Relaxed structures from a DFT study of interstitial H near the interface of amorphous Al2O3 on amorphous InGaZnO4

They can include metastable forms and reference structures, such as a clean host or a free molecule. Learned potentials proposed many of the starting structures, and made any amorphous part.

A periodic cell (Al52Ga20HIn20O158Zn20, charge -1), relaxed in r2SCAN:
271
Lattice="11 0 0 0 11 0 0 0 25.6374" pbc="T T T"
O 7.579 9.486 0.217
O 0.288 9.913 0.248
Ga 8.312 3.776 0.349
In 2.579 3.957 0.508
Zn 6.933 0.247 0.669
Zn 3.535 0.539 0.676
O 5.736 7.211 0.718
Ga 5.703 5.315 1.094
O 8.987 5.343 1.144
In 3.587 7.519 1.089
O 1.39 7.716 1.138
In 9.415 9.089 1.05
O 5.839 3.21 1.187
In 10.956 6.146 1.16
O 3.849 5.396 1.332
O 3.075 2.198 1.647
O 9.092 2.67 1.626
Zn 0 2.889 1.638
O 3.349 9.808 1.596
O 0.409 0.966 1.738
Zn 1.471 9.634 1.845
O 0.941 4.475 2.18
O 5.832 0.274 2.355
O 9.653 7.557 2.549
O 8.812 10.586 2.483
Ga 5.817 2.103 2.587
O 6.405 5.544 2.886
Zn 8.466 5.829 2.995
Ga 10.383 0.301 3.097
O 4.303 7.699 3.103
Ga 2.852 2.025 3.444
Zn 8.867 2.875 3.529
O 0.421 9.731 3.509
In 4.292 9.879 3.487
O 1.068 6.722 3.717
O 7.179 2.073 3.832
O 4.607 2.674 3.898
Zn 5.003 4.684 3.993
Ga 1.349 4.877 3.972
Ga 10.749 7.987 3.981
In 7.399 10.911 4.148
O 2.92 0.357 4.152
O 9.367 4.546 4.285
Zn 2.888 7.12 4.295
In 6.044 7.316 4.301
O 1.637 3.008 4.366
O 10.117 1.462 4.499
O 6.044 9.38 4.462
O 3.216 5.185 4.566
O 7.939 6.891 5.02
Zn 1.621 10.195 5.044
O 2.974 8.839 5.139
Ga 5.713 2.413 5.522
O 6.186 4.216 5.547
O 8.776 10.071 5.517
Zn 0.113 2.969 5.665
O 10.661 8.127 5.781
O 0.855 4.917 5.897
O 6.583 0.881 5.951
In 8.287 4.981 5.991
O 5.061 6.826 6.13
In 2.789 4.047 6.384
In 9.776 0.56 6.523
O 4.132 2.327 6.589
In 8.679 8.243 6.627
Zn 0.298 6.54 6.747
O 0.837 10.757 6.73
In 3.895 8.306 6.949
O 9.696 2.652 7.02
Zn 2.726 0.938 7.11
O 1.477 2.534 7.177
O 4.144 10.41 7.313
Zn 5.648 5.406 7.394
O 9.417 6.299 7.401
O 1.754 7.689 7.608
In 6.358 10.835 7.696
O 7.423 4.455 7.823
O 7.03 8.815 7.814
Ga 0.811 9.296 7.892
O 3.994 4.516 8.019
O 8.434 0.427 8.178
In 8.082 2.574 8.537
Ga 4.403 2.729 8.559
O 10.11 9.043 8.599
O 6.07 1.899 8.651
In 0.254 3.068 8.816
O 3.317 1.185 9.112
Zn 8.547 5.53 9.05
O 4.195 8.347 9.056
Ga 3.871 10.241 9.222
O 5.915 6.128 9.277
O 1.948 9.775 9.341
O 10.944 1.113 9.495
O 9.451 3.825 9.648
Zn 2.259 7.621 9.58
In 6.302 8.161 9.684
O 5.686 10.426 9.818
O 1.721 3.919 9.991
In 9.348 10.972 10.048
Zn 1.635 0.525 10.112
Ga 9.989 7.924 10.131
O 8.322 7.089 10.225
O 4.545 3.429 10.38
Ga 4.702 5.296 10.366
O 0.492 6.944 10.359
Zn 6.094 1.306 10.582
O 8.052 1.552 10.6
O 3.205 6.427 10.76
Ga 2.884 3.018 11.197
O 9.778 9.388 11.303
In 1.233 5.361 11.589
O 2.182 1.406 11.683
In 9.205 2.876 11.752
O 3.37 9.376 11.829
O 5.889 8.508 11.927
O 5.442 5.951 12.023
Zn 7.534 6.305 11.986
Ga 4.224 7.531 11.975
O 0.004 3.691 12.215
O 5.207 1.256 12.264
O 8.108 4.55 12.36
Zn 4.973 10.357 12.399
O 2.868 4.264 12.517
O 10.126 1.087 12.741
Ga 0.947 1.28 13.036
Ga 9.795 8.956 13.117
O 8.289 7.787 13.181
Ga 2.275 9.113 13.332
Zn 4.363 4.922 13.45
O 0.533 8.283 13.437
O 3.26 7.358 13.501
O 0.612 5.65 13.615
Ga 5.928 2.064 13.725
O 7.789 2.204 13.742
Ga 6.676 8.45 13.76
O 1.534 10.766 13.898
O 5.89 3.87 14.01
Al 0.132 4.014 14.009
Al 7.779 4.088 14.04
O 6.224 10.21 14.031
O 1.11 2.561 14.288
O 9.487 9.948 14.602
O 9.499 3.857 14.735
Al 0.617 6.987 14.681
In 9.291 1.085 14.79
O 7.471 5.605 14.999
O 3.103 9.242 15.104
O 5.7 7.632 15.169
Al 3.66 7.516 15.322
O 5.316 1.456 15.417
O 4.136 5.695 15.359
Al 1.944 10.462 15.64
O 1.979 6.778 15.739
O 10.171 7.234 15.65
Al 6.165 10.913 15.652
Al 5.85 5.629 15.834
O 3.095 3.398 15.906
O 0.69 4.28 16.044
Al 1.43 2.508 16.069
Al 2.465 5.053 16.095
Al 8.577 6.496 16.107
Al 9.802 8.99 16.098
O 7.809 0.274 16.173
O 2.303 1 16.332
O 8.142 8.279 16.331
O 0.475 9.664 16.335
O 10.616 1.878 16.363
Al 4.572 2.703 16.517
Al 9.873 3.601 16.56
O 5.751 4.057 16.772
O 5.471 9.746 16.752
O 8.245 2.749 16.866
Al 6.467 8.232 16.904
O 8.886 5.107 17.186
O 6.616 6.444 17.294
O 3.926 7.681 17.29
Al 7.871 1.199 17.69
Al 7.284 3.993 17.667
O 2.699 10.176 17.768
O 2.497 5.219 17.865
Al 4.166 9.324 17.853
O 4.283 1.846 18.077
O 1.517 2.587 18.064
Al 0.947 9.592 18.052
Al 2.576 1.052 18.231
Al 2.69 6.893 18.319
H 6.704 2.549 18.407
O 10.294 3.526 18.438
O 1.316 7.953 18.532
O 10.12 9.117 18.479
O 6.572 0.326 18.562
Al 1.132 4.306 18.646
O 9.264 0.888 18.722
Al 10.843 1.818 18.654
O 6.668 8.467 18.7
O 0.746 0.204 18.762
O 0.1 5.756 18.891
Al 9.422 5.066 19.136
Al 7.155 6.741 19.068
O 8.903 6.851 19.25
Al 10.645 7.458 19.24
Al 5.58 1.653 19.308
O 7.443 4.753 19.285
O 4.51 9.376 19.638
Al 9.48 10.367 19.614
Al 6.371 9.934 19.766
O 3.429 6.74 19.923
O 2.821 0.882 20.078
O 0.334 1.935 20.436
O 1.854 4.225 20.352
O 5.945 6.402 20.354
O 7.994 10.18 20.493
Al 1.081 0.23 20.64
O 6.07 2.863 20.592
O 5.475 0.468 20.737
Al 4.811 7.777 20.722
Al 6.185 4.666 20.826
O 9.716 4.744 20.89
O 2.064 9.663 20.867
Al 3.709 10.566 20.884
Al 2.929 5.471 21.044
O 0.058 7.492 20.976
O 10.485 10.392 21.023
O 6.163 8.823 21.44
Al 1.256 2.961 21.465
O 4.369 4.612 21.664
Al 0.002 5.8 21.739
Al 1.647 8.141 21.761
Al 6.578 1.682 21.889
O 3.608 8.103 22.041
O 1.759 6.242 22.129
Al 7.582 9.627 22.107
O 8.276 2.346 22.314
O 7.223 4.876 22.336
Al 8.917 4.192 22.384
O 1.017 0.487 22.496
O 2.657 2.517 22.561
O 0.303 3.908 22.609
O 3.868 10.937 22.726
Al 10.637 10.264 22.8
O 6.901 0.096 22.948
Al 4.131 3.411 22.946
O 9.054 9.106 22.971
O 9.787 5.953 23.072
O 5.595 2.431 23.18
Al 2.474 0.872 23.285
O 0.749 8.85 23.272
O 5.054 6.397 23.737
Al 9.298 7.489 23.739
Al 4.148 7.85 23.658
Al 5.312 10.789 23.741
Al 6.625 5.752 23.752
Al 8.754 1.77 23.926
O 10.027 0.548 24.191
O 7.605 7.179 24.207
O 9.318 3.565 24.279
Al 0.112 3.933 24.328
O 5.348 9.095 24.262
O 4.064 3.495 24.723
O 2.826 8.034 24.78
O 2.155 0.524 24.948
Al 5.704 2.624 25.044
Al 1.043 8.399 25.007
O 5.183 0.786 25.228
O 7.502 1.929 25.199
O 6.735 4.625 25.157
O 1.006 5.153 25.204
O 10.268 7.668 25.228
Al 6.564 8.215 25.212
O 0.607 2.581 25.352
Al 0.454 0.742 25.493

A periodic cell (Al52Ga20HIn20O158Zn20, net moment 1 μB), relaxed in r2SCAN:
271
Lattice="11 0 0 0 11 0 0 0 25.6374" pbc="T T T"
O 7.598 9.495 0.225
Ga 8.307 3.762 0.348
O 0.297 9.924 0.254
In 2.586 3.956 0.517
Zn 6.936 0.255 0.668
Zn 3.567 0.536 0.683
O 5.734 7.195 0.678
Ga 5.712 5.308 1.098
O 8.996 5.331 1.116
In 3.594 7.517 1.091
O 1.401 7.722 1.133
In 9.431 9.096 1.077
O 5.881 3.215 1.185
In 10.967 6.147 1.16
O 3.859 5.393 1.334
O 3.104 2.199 1.639
O 9.083 2.656 1.628
O 3.367 9.798 1.584
Zn 10.989 2.89 1.653
O 0.418 0.972 1.758
Zn 1.492 9.64 1.848
O 0.946 4.469 2.173
O 5.817 0.279 2.318
O 9.677 7.536 2.543
O 8.836 10.57 2.533
Ga 5.825 2.096 2.582
O 6.422 5.55 2.881
Zn 8.477 5.808 2.974
Ga 10.41 0.299 3.134
O 4.34 7.702 3.098
Ga 2.875 2.017 3.436
Zn 8.871 2.844 3.541
O 0.442 9.718 3.507
In 4.329 9.882 3.471
O 1.105 6.711 3.7
O 7.177 2.045 3.843
O 4.625 2.672 3.896
Zn 5.02 4.686 3.993
Ga 1.363 4.865 3.966
Ga 10.78 7.964 3.973
O 2.945 0.346 4.139
In 7.459 10.915 4.22
O 1.651 2.992 4.348
O 9.359 4.532 4.265
Zn 2.922 7.114 4.295
In 6.079 7.331 4.305
O 10.11 1.444 4.54
O 6.081 9.4 4.456
O 3.229 5.176 4.564
O 7.968 6.904 5.027
Zn 1.65 10.177 5.03
O 3.015 8.834 5.139
Ga 5.741 2.4 5.519
O 6.197 4.209 5.54
Zn 0.121 2.91 5.644
O 8.809 10.081 5.615
O 10.702 8.102 5.768
O 0.85 4.878 5.877
O 6.657 0.91 6.016
In 8.289 4.986 5.971
O 5.085 6.81 6.119
In 2.792 4.026 6.363
O 4.143 2.31 6.57
In 9.814 0.519 6.68
Zn 0.318 6.506 6.73
In 8.73 8.231 6.666
O 0.888 10.733 6.73
In 3.936 8.293 6.948
Zn 2.748 0.902 7.085
O 9.721 2.622 7.061
O 1.494 2.509 7.161
O 4.193 10.391 7.33
Zn 5.651 5.38 7.375
O 9.437 6.255 7.384
O 1.806 7.632 7.585
In 6.403 10.828 7.746
O 7.425 4.439 7.807
O 7.026 8.799 7.811
Ga 0.843 9.231 7.838
O 3.988 4.501 8.018
O 8.453 0.409 8.345
In 8.064 2.565 8.53
Ga 4.383 2.707 8.529
O 10.137 8.921 8.471
O 6.05 1.891 8.647
In 0.246 3.066 8.773
Zn 8.535 5.533 9.022
O 3.31 1.167 9.095
O 4.208 8.319 9.07
Ga 3.874 10.212 9.228
O 5.916 6.099 9.272
O 1.95 9.738 9.314
O 10.93 1.099 9.437
O 9.453 3.845 9.638
Zn 2.246 7.592 9.564
In 6.307 8.14 9.663
O 5.662 10.424 9.889
Zn 1.623 0.51 10.034
O 1.686 3.91 9.99
Ga 9.978 7.933 10.053
O 8.309 7.087 10.207
Ga 4.674 5.272 10.324
In 9.351 0.169 10.353
O 4.523 3.4 10.375
O 0.47 6.944 10.364
Zn 6.005 1.382 10.576
O 7.948 1.698 10.652
O 3.178 6.392 10.754
Ga 2.855 2.999 11.174
O 9.74 9.363 11.262
O 2.15 1.381 11.635
In 1.212 5.35 11.578
In 9.167 3.023 11.691
O 3.384 9.354 11.8
Zn 7.477 6.337 11.944
O 5.403 5.916 12.007
Ga 4.205 7.502 11.959
O 5.895 8.457 11.954
O 10.98 3.68 12.246
O 5.172 1.237 12.283
Zn 5.026 10.326 12.304
O 8.075 4.614 12.409
O 10.078 1.035 12.53
O 2.82 4.211 12.531
Ga 0.897 1.259 12.953
Ga 9.789 8.901 13.058
O 8.281 7.752 13.211
Ga 2.281 9.13 13.291
Zn 4.339 4.877 13.415
O 0.539 8.279 13.384
O 3.24 7.365 13.494
O 0.602 5.627 13.612
Ga 5.913 2.034 13.725
O 7.778 2.202 13.759
Ga 6.667 8.439 13.77
O 1.486 10.759 13.862
O 5.858 3.841 14.03
Al 0.082 4.009 14.041
O 6.237 10.197 14.044
Al 7.73 4.083 14.056
O 0.933 2.462 14.296
O 9.482 9.956 14.518
Al 0.641 6.995 14.625
In 9.302 1.076 14.71
O 9.436 3.868 14.783
O 7.425 5.582 15.046
O 3.067 9.245 15.095
O 5.696 7.607 15.205
O 4.093 5.686 15.329
Al 3.62 7.515 15.31
O 5.317 1.448 15.431
O 10.179 7.26 15.56
Al 1.892 10.456 15.607
O 1.954 6.777 15.737
Al 6.181 10.913 15.658
Al 5.786 5.668 15.829
O 3.05 3.376 15.852
O 0.659 4.261 16.009
Al 8.626 6.502 16.015
Al 9.787 9.001 16.002
Al 1.372 2.496 16.057
Al 2.434 5.041 16.067
O 7.843 0.283 16.164
O 2.229 0.987 16.321
O 8.148 8.256 16.313
O 0.422 9.68 16.341
O 10.498 1.883 16.386
Al 4.547 2.721 16.477
Al 9.815 3.599 16.601
O 5.694 4.081 16.81
O 5.496 9.747 16.773
Al 6.474 8.212 16.911
O 8.087 2.828 17.06
O 8.914 5.17 17.171
O 3.928 7.672 17.274
O 6.604 6.393 17.356
Al 7.272 4.309 17.596
Al 7.928 1.178 17.681
O 2.683 10.168 17.745
O 2.489 5.209 17.84
Al 4.149 9.32 17.828
O 4.24 1.882 18.039
O 1.486 2.59 18.045
Al 0.926 9.588 18.061
Al 2.534 1.034 18.204
Al 2.692 6.882 18.308
O 6.535 0.48 18.55
O 10.274 3.534 18.451
O 1.324 7.946 18.52
O 10.149 9.115 18.567
O 9.283 0.874 18.743
Al 10.84 1.828 18.683
Al 1.141 4.308 18.656
O 6.721 8.504 18.689
O 0.769 0.22 18.771
H 6.894 2.713 18.921
O 0.111 5.752 18.911
Al 7.186 6.797 19.12
Al 9.443 5.066 19.194
O 7.456 4.775 19.312
O 8.924 6.849 19.308
Al 10.669 7.458 19.276
Al 5.366 1.595 19.375
O 4.522 9.377 19.611
Al 9.49 10.364 19.654
Al 6.368 9.96 19.767
O 3.441 6.744 19.914
O 2.9 0.869 20.045
O 1.881 4.227 20.345
O 0.372 1.952 20.444
O 5.95 6.43 20.356
O 6.035 2.858 20.522
O 7.979 10.23 20.492
Al 1.087 0.242 20.655
Al 4.812 7.79 20.721
O 5.475 0.437 20.76
Al 6.164 4.697 20.831
O 2.044 9.667 20.849
O 9.744 4.722 20.927
Al 3.69 10.511 20.909
Al 2.943 5.48 21.039
O 0.078 7.477 21.007
O 10.484 10.429 21.057
O 6.179 8.833 21.412
Al 1.289 2.978 21.481
O 4.388 4.604 21.632
Al 0.036 5.785 21.79
Al 1.647 8.152 21.779
Al 6.601 1.665 21.882
O 3.62 8.171 22.027
O 1.804 6.259 22.141
Al 7.59 9.631 22.107
O 8.274 2.348 22.291
O 7.211 4.883 22.323
Al 8.899 4.211 22.405
O 1.048 0.501 22.497
O 2.693 2.516 22.549
O 0.386 3.956 22.627
O 3.871 10.932 22.73
Al 10.65 10.284 22.828
O 6.906 0.099 22.942
Al 4.145 3.43 22.948
O 9.059 9.107 22.964
O 5.613 2.454 23.139
O 9.785 5.954 23.087
Al 2.495 0.885 23.303
O 0.763 8.869 23.279
Al 6.614 5.764 23.748
O 5.039 6.394 23.661
Al 9.298 7.495 23.75
Al 4.154 7.861 23.65
Al 5.319 10.789 23.741
Al 8.77 1.774 23.909
O 10.041 0.554 24.181
O 9.331 3.565 24.243
O 7.6 7.187 24.198
Al 0.125 3.941 24.338
O 5.367 9.095 24.252
O 4.082 3.503 24.718
O 2.836 8.037 24.772
O 2.169 0.54 24.962
Al 5.725 2.644 25.031
Al 1.053 8.407 25.016
O 6.73 4.616 25.13
O 5.195 0.807 25.204
O 7.517 1.937 25.177
O 1.021 5.16 25.208
O 10.274 7.681 25.23
Al 6.581 8.229 25.22
O 0.601 2.584 25.36
Al 0.469 0.75 25.516

A periodic cell (Al52Ga20HIn20O158Zn20, charge +1), relaxed in r2SCAN:
271
Lattice="11 0 0 0 11 0 0 0 25.6374" pbc="T T T"
O 7.574 9.474 0.233
O 0.274 9.907 0.24
Ga 8.291 3.744 0.321
In 2.564 3.947 0.509
O 5.683 7.173 0.638
Zn 6.956 0.246 0.713
Zn 3.547 0.538 0.7
Ga 5.685 5.294 1.084
O 8.952 5.329 1.088
In 3.566 7.508 1.096
O 1.384 7.712 1.144
In 9.41 9.081 1.064
O 5.852 3.231 1.187
In 10.939 6.136 1.184
O 3.831 5.38 1.331
O 9.087 2.663 1.615
O 3.335 9.809 1.608
O 0.402 0.961 1.747
O 3.08 2.204 1.654
Zn 10.99 2.888 1.656
Zn 1.457 9.639 1.85
O 0.924 4.474 2.192
O 5.814 0.288 2.368
O 8.773 10.608 2.45
O 9.634 7.537 2.546
Ga 5.786 2.121 2.586
O 6.385 5.564 2.866
Zn 8.433 5.814 2.949
Ga 10.348 0.3 3.084
O 4.287 7.697 3.099
Ga 2.833 2.031 3.451
Zn 8.847 2.886 3.514
O 0.382 9.728 3.499
In 4.256 9.881 3.504
O 1.041 6.72 3.726
O 7.153 2.1 3.829
O 4.584 2.692 3.9
Zn 4.97 4.705 3.97
Ga 1.327 4.878 3.987
Ga 10.72 7.982 3.986
In 7.356 10.925 4.129
O 2.896 0.369 4.174
O 9.351 4.565 4.253
Zn 2.863 7.125 4.29
In 6.024 7.328 4.296
O 1.615 3.013 4.364
O 10.094 1.472 4.476
O 6.008 9.393 4.481
O 3.194 5.194 4.582
O 7.919 6.907 5.004
Zn 1.582 10.2 5.038
O 2.941 8.845 5.135
Ga 5.714 2.441 5.504
O 6.162 4.252 5.524
O 8.753 10.058 5.457
Zn 0.125 2.953 5.664
O 10.644 8.14 5.789
O 6.579 0.906 5.944
O 0.843 4.914 5.92
In 8.274 5.001 5.956
O 5.042 6.843 6.125
In 2.787 4.074 6.411
In 9.751 0.548 6.454
O 4.144 2.359 6.601
In 8.645 8.247 6.588
Zn 0.273 6.543 6.744
O 0.801 10.762 6.728
In 3.868 8.313 6.939
O 9.725 2.626 7.017
Zn 2.739 0.947 7.095
O 1.497 2.524 7.172
Zn 5.648 5.404 7.347
O 4.125 10.422 7.314
O 9.385 6.316 7.389
O 1.733 7.696 7.609
In 6.332 10.836 7.668
O 7.416 4.43 7.779
O 7.028 8.834 7.806
Ga 0.794 9.302 7.881
O 8.425 0.419 8.117
O 4.006 4.536 8.059
In 8.078 2.553 8.479
O 6.071 1.881 8.643
Ga 4.409 2.724 8.553
O 10.102 9.064 8.633
In 0.246 3.048 8.788
Zn 8.508 5.525 9.013
O 3.31 1.192 9.14
O 4.18 8.348 9.051
O 5.941 6.131 9.239
Ga 3.855 10.247 9.223
O 1.932 9.785 9.338
O 10.914 1.16 9.626
O 9.425 3.81 9.604
Zn 2.251 7.644 9.571
In 6.295 8.162 9.655
O 5.672 10.41 9.828
In 9.343 10.896 9.945
O 1.738 3.892 9.951
Zn 1.618 0.52 10.138
Ga 9.984 7.903 10.138
O 8.319 7.069 10.225
Ga 4.688 5.288 10.272
O 4.564 3.417 10.378
O 0.499 6.946 10.365
Zn 6.102 1.296 10.555
O 8.059 1.474 10.578
O 3.203 6.417 10.737
Ga 2.893 2.979 11.153
O 9.769 9.376 11.307
In 1.284 5.355 11.524
In 9.223 2.829 11.624
O 2.187 1.39 11.725
O 3.384 9.375 11.824
Zn 7.527 6.249 11.931
Ga 4.227 7.518 11.949
O 5.9 8.484 11.932
O 5.442 5.932 11.967
O 10.992 3.695 12.093
O 5.247 1.239 12.255
O 8.15 4.497 12.34
Zn 5.026 10.338 12.339
O 2.845 4.215 12.495
O 10.138 1.143 12.823
Ga 0.97 1.281 13.085
Ga 9.801 8.92 13.097
O 8.313 7.726 13.198
Ga 2.301 9.135 13.328
Zn 4.359 4.896 13.353
O 0.56 8.278 13.432
O 3.278 7.362 13.494
O 0.668 5.59 13.614
Ga 5.929 2.067 13.708
Ga 6.696 8.412 13.734
Al 0.052 3.987 13.82
O 7.782 2.215 13.887
O 5.886 3.883 13.98
Al 7.795 4.071 14.008
O 6.262 10.167 14.028
O 1.528 10.762 13.956
O 1.029 2.617 14.335
Al 0.688 6.958 14.632
O 9.482 9.906 14.605
In 9.301 1.037 14.799
O 9.54 3.931 14.779
O 7.483 5.591 14.957
O 3.124 9.232 15.114
O 5.75 7.573 15.196
O 4.135 5.68 15.309
Al 3.678 7.507 15.307
O 5.28 1.42 15.368
O 10.229 7.179 15.597
Al 6.156 10.893 15.622
Al 5.845 5.619 15.72
O 2.008 6.768 15.747
Al 1.945 10.415 15.693
O 3.082 3.385 15.877
Al 8.65 6.446 16.003
Al 9.845 8.917 16.046
Al 1.426 2.54 16.088
Al 2.534 5.065 16.101
O 7.775 0.317 16.218
O 0.762 4.3 16.346
O 2.188 0.991 16.363
O 10.474 1.95 16.41
Al 4.587 2.702 16.444
O 8.199 8.187 16.371
O 0.463 9.629 16.408
Al 10.052 3.738 16.562
O 5.767 4.035 16.691
O 5.551 9.71 16.762
Al 6.501 8.152 16.924
O 8.863 5.025 17.104
O 6.648 6.3 17.348
O 4.029 7.667 17.301
O 7.79 2.68 17.711
Al 7.188 4.378 17.657
O 2.734 10.131 17.713
Al 7.787 0.928 17.852
O 2.703 5.223 17.881
Al 4.231 9.322 17.861
O 4.265 1.904 17.976
O 1.472 2.576 18.131
Al 0.992 9.527 18.125
Al 2.593 1.016 18.198
H 8.675 2.863 18.216
Al 2.839 6.888 18.369
O 9.998 3.355 18.492
O 1.398 7.859 18.538
Al 1.352 4.328 18.614
O 10.23 9.014 18.619
O 6.371 0.364 18.687
O 9.301 0.684 18.723
Al 10.841 1.757 18.695
O 6.746 8.439 18.713
O 0.862 0.187 18.843
O 0.119 5.589 18.846
Al 7.221 6.746 19.169
Al 10.738 7.33 19.25
Al 9.452 4.964 19.275
O 8.979 6.754 19.281
O 7.462 4.753 19.366
Al 5.08 1.45 19.53
O 4.546 9.297 19.659
Al 9.481 10.205 19.691
O 3.307 0.829 19.937
Al 6.357 9.884 19.853
O 3.469 6.733 20.012
O 1.927 4.23 20.358
O 5.952 6.364 20.368
O 0.413 1.905 20.477
O 5.98 2.762 20.467
O 7.985 10.124 20.532
Al 0.965 0.18 20.742
Al 6.143 4.594 20.818
Al 4.854 7.728 20.794
O 2.021 9.707 20.83
O 5.554 0.313 20.941
O 9.784 4.661 20.988
O 0.133 7.384 20.98
Al 3.727 10.386 21.006
Al 2.97 5.461 21.12
O 10.432 10.358 21.115
Al 1.305 2.987 21.485
O 6.214 8.742 21.483
O 4.392 4.541 21.663
Al 6.589 1.629 21.843
Al 1.65 8.144 21.786
Al 0.076 5.744 21.872
O 3.618 8.31 22.02
O 1.854 6.277 22.211
Al 7.593 9.598 22.178
O 8.252 2.322 22.262
O 7.181 4.84 22.319
Al 8.851 4.168 22.424
O 1.01 0.44 22.548
O 2.693 2.433 22.504
O 0.489 3.986 22.66
O 3.853 10.912 22.8
Al 4.141 3.337 22.94
Al 10.605 10.225 22.902
O 7.001 0.088 23.043
O 9.063 9.057 23.017
O 9.787 5.923 23.117
O 5.603 2.363 23.151
Al 2.466 0.846 23.335
O 0.753 8.825 23.28
O 5.018 6.46 23.539
Al 6.559 5.76 23.715
Al 4.142 7.932 23.651
Al 9.274 7.443 23.793
Al 5.348 10.84 23.772
Al 8.694 1.699 23.884
O 9.998 0.521 24.197
O 9.317 3.526 24.202
O 7.569 7.157 24.203
Al 0.1 3.933 24.348
O 5.366 9.129 24.264
O 4.054 3.469 24.7
O 2.826 8.049 24.78
O 2.143 0.534 24.992
Al 5.712 2.643 25.044
Al 1.041 8.381 25.027
O 6.676 4.6 25.093
O 7.504 1.952 25.198
O 0.988 5.153 25.229
Al 6.558 8.222 25.215
O 5.199 0.811 25.263
O 10.263 7.654 25.251
O 0.582 2.575 25.356
Al 0.438 0.742 25.521
